Relaxed point defects in ScV5C5 (P2/m)

Each is one defect in a periodic cell, named by the atoms that it adds and removes. Nearby atoms may have rearranged, and its site needn't be the most stable one. Unless it was free, the lattice is the bulk crystal's, which may come from another functional.

One interstitial H atom (C30HSc6V30), relaxed in r2SCAN with the lattice free:
67
Lattice="4.2186 0 8.941 12.6957 0 8.9258 12.6957 8.9275 8.9258" pbc="T T T"
H 0.017 0 0.016
C 2.212 1.541 1.577
V 1.966 0 3.08
C 6.365 1.485 4.479
V 4.189 1.666 4.529
C 6.365 4.464 4.479
C 4.236 0 5.827
V 6.196 0 5.89
V 6.426 2.865 5.876
C 8.473 2.988 5.985
C 8.473 5.939 5.985
C 6.437 1.564 7.394
V 8.43 1.649 7.53
V 8.653 4.464 7.456
C 8.474 0 8.95
Sc 10.522 0 8.947
V 10.612 2.93 8.872
C 8.474 3.013 8.95
C 12.713 3.113 8.942
C 12.713 5.814 8.942
V 10.612 5.997 8.872
Sc 6.426 0 8.952
V 8.518 1.649 10.369
C 10.512 1.564 10.506
Sc 12.678 1.578 10.482
V 12.898 4.464 10.529
C 14.834 4.464 10.468
Sc 12.678 7.349 10.482
C 14.907 7.386 10.503
V 14.902 2.88 11.88
C 8.475 2.988 11.914
V 14.902 6.047 11.88
V 10.753 0 12.009
V 10.522 2.865 12.023
C 12.718 3.059 12.02
C 12.718 5.868 12.02
C 12.712 0 12.072
V 17.137 4.464 13.349
C 14.822 1.521 13.412
V 12.76 1.666 13.37
C 14.822 7.406 13.412
C 19.061 7.442 13.405
V 12.508 4.464 13.476
V 16.885 7.261 13.455
V 14.982 0 14.819
C 16.927 3.059 14.805
C 16.927 5.868 14.805
V 19.122 6.062 14.802
V 14.743 2.88 14.945
V 14.743 6.047 14.945
C 14.737 1.541 16.322
Sc 16.967 1.578 16.342
V 16.746 4.464 16.296
Sc 16.967 7.349 16.342
C 14.737 7.386 16.322
C 19.132 7.364 16.319
C 14.81 4.464 16.357
V 21.126 7.278 16.456
C 21.17 5.914 17.875
V 19.032 2.93 17.953
V 19.032 5.997 17.953
V 21.214 7.278 19.295
V 20.991 4.464 19.369
C 23.208 7.364 19.431
C 21.171 5.939 20.84
V 23.218 6.062 20.949
V 25.455 7.261 22.296
